Relaxed structures from a DFT study of these cases:
- bulk wurtzite AlN; stress-free
- bulk fcc Ir; stress-free
- a shorted capacitor of wurtzite AlN (0001) between Ir(001) electrodes; 8 cation planes thick, fcc Ir strained to fit the film, abrupt single-domain model

They can include metastable forms, forms that only their symmetry keeps from distorting, and reference structures, such as a clean host or a free molecule. Many lattices were held, and may come from another functional. Learned potentials proposed many of the starting structures, and made any amorphous part.

A periodic stack of film and electrode (56 Al, 40 Ir and 56 N atoms), relaxed in r2SCAN+rVV10 with its third lattice vector free:
152
Lattice="0 5.3705 0 -10.8524 2.6853 0 -4.5976 0.2037 30.1398" pbc="T T T"
Al -7.588 2.715 0.008
Al -4.504 2.72 0.009
Al -5.992 5.406 0
Al -2.903 5.401 0.01
N -10.672 2.718 1.884
N -7.58 2.723 1.902
N -4.48 2.726 1.904
N -1.37 2.736 1.858
N -9.124 5.422 1.853
N -6.015 5.413 1.898
N -2.913 5.409 1.904
Al -1.365 0.941 2.475
Al -9.127 3.627 2.474
Al -6.028 3.622 2.491
Al -2.922 3.62 2.484
Al -10.673 6.307 2.478
Al -7.572 6.305 2.483
Al -4.466 6.306 2.492
N -1.367 0.942 4.369
N -9.124 3.628 4.368
N -6.023 3.623 4.382
N -2.917 3.62 4.376
N -10.671 6.306 4.37
N -7.574 6.305 4.375
N -4.469 6.307 4.383
Al -10.672 2.729 4.966
Al -7.574 2.728 4.968
Al -4.47 2.728 4.971
Al -1.368 2.727 4.973
Al -9.123 5.413 4.973
Al -6.021 5.414 4.974
Al -2.916 5.413 4.969
N -10.673 2.727 6.858
N -7.574 2.727 6.86
N -4.471 2.729 6.863
N -1.37 2.728 6.863
N -9.123 5.413 6.863
N -6.023 5.414 6.864
N -2.919 5.413 6.861
Al -4.47 0.938 7.455
Al -1.37 0.938 7.457
Al -9.123 3.622 7.456
Al -6.023 3.622 7.455
Al -2.921 3.624 7.457
Al -10.673 6.309 7.457
Al -7.573 6.309 7.458
N -4.47 0.938 9.345
N -12.222 3.623 9.346
N -9.122 3.623 9.346
N -6.021 3.622 9.346
N -2.92 3.623 9.347
N -10.673 6.308 9.347
N -7.572 6.308 9.347
Al -10.672 2.728 9.94
Al -7.572 2.728 9.94
Al -4.471 2.728 9.94
Al -12.223 5.413 9.941
Al -9.123 5.413 9.939
Al -6.021 5.413 9.938
Al -2.921 5.414 9.938
N -10.672 2.727 11.829
N -7.57 2.728 11.83
N -4.47 2.727 11.831
N -12.222 5.413 11.831
N -9.121 5.412 11.829
N -6.02 5.413 11.827
N -2.92 5.413 11.827
Al -4.469 0.936 12.423
Al -12.222 3.622 12.423
Al -9.121 3.622 12.423
Al -6.02 3.625 12.423
Al -2.919 3.625 12.424
Al -10.671 6.308 12.423
Al -7.57 6.307 12.422
N -4.469 0.934 14.315
N -12.223 3.62 14.314
N -9.121 3.621 14.312
N -6.02 3.625 14.314
N -2.92 3.626 14.315
N -10.671 6.308 14.313
N -7.569 6.306 14.313
Al -10.671 2.727 14.911
Al -7.571 2.726 14.906
Al -4.47 2.725 14.905
Al -12.221 5.411 14.905
Al -9.121 5.412 14.908
Al -6.019 5.415 14.915
Al -2.92 5.415 14.918
N -10.665 2.723 16.807
N -7.564 2.721 16.794
N -4.468 2.721 16.791
N -12.226 5.406 16.791
N -9.127 5.407 16.8
N -6.023 5.412 16.817
N -2.917 5.412 16.823
Al -9.114 3.62 17.428
Al -6.018 3.61 17.413
Al -2.92 3.607 17.412
Al -10.676 6.299 17.419
Al -7.578 6.312 17.44
Al -4.471 0.951 17.46
Al -12.214 3.633 17.45
Ir -5.727 1.195 19.877
Ir -13.879 3.877 19.874
Ir -11.179 3.871 19.882
Ir -8.463 3.87 19.903
Ir -5.744 3.867 19.925
Ir -13.876 6.55 19.932
Ir -11.156 6.551 19.914
Ir -8.435 6.558 19.891
Ir -12.514 2.539 21.749
Ir -9.808 2.535 21.746
Ir -4.383 2.518 21.75
Ir -9.806 5.215 21.745
Ir -7.098 5.222 21.747
Ir -4.383 5.227 21.747
Ir -7.102 2.528 21.75
Ir -12.515 5.207 21.75
Ir -5.743 1.194 23.734
Ir -13.878 3.879 23.733
Ir -11.159 3.876 23.732
Ir -8.445 3.875 23.722
Ir -5.735 3.877 23.7
Ir -13.878 6.56 23.696
Ir -11.169 6.561 23.718
Ir -8.461 6.561 23.728
Ir -4.386 5.231 25.64
Ir -12.536 2.537 25.662
Ir -9.816 2.532 25.684
Ir -7.094 2.525 25.677
Ir -4.376 2.518 25.662
Ir -12.518 5.208 25.675
Ir -9.802 5.216 25.686
Ir -7.086 5.223 25.666
Ir -5.709 3.871 27.498
Ir -13.902 6.554 27.496
Ir -11.243 6.552 27.545
Ir -5.78 1.181 27.555
Ir -13.848 3.866 27.555
Ir -11.082 3.87 27.57
Ir -8.364 3.873 27.554
Ir -8.54 6.553 27.571
N -15.274 6.523 29.462
N -5.95 1.127 29.623
N -13.733 3.811 29.623
N -10.665 3.824 29.628
N -7.576 3.83 29.584
N -12.119 6.518 29.563
N -9.02 6.512 29.624
Al -15.269 2.916 30.126
Al -5.987 2.924 30.091
Al -13.706 5.608 30.085
